Relaxed structures from a DFT study of gaseous GaH3; name: gallium trihydride

They can include metastable forms and fragments. An ion may have rearranged or come apart. Learned potentials proposed many of the starting structures.

The neutral form of GaH3 (1 Ga and 3 H atoms, singlet), relaxed in ωB97X-D3(BJ):
4
pbc="F F F"
Ga 0 -0.001 -0.001
H 0.303 0.946 -1.209
H 1.115 -0.302 1.056
H -1.418 -0.644 0.154

The cation of GaH3 (1 Ga and 3 H atoms, charge +1, doublet), relaxed in ωB97X-D3(BJ):
4
pbc="F F F"
Ga -0.341 0.082 -0.338
H 0.559 0.972 -1.187
H 1.179 -0.285 1.167
H -1.397 -0.769 0.358

The anion of GaH3 (1 Ga and 3 H atoms, charge -1, doublet), relaxed in ωB97X-D3(BJ):
4
pbc="F F F"
Ga -0.32 0.014 -0.09
H 0.351 1.383 -0.621
H 0.284 -1.298 -0.81
H -0.315 -0.099 1.521
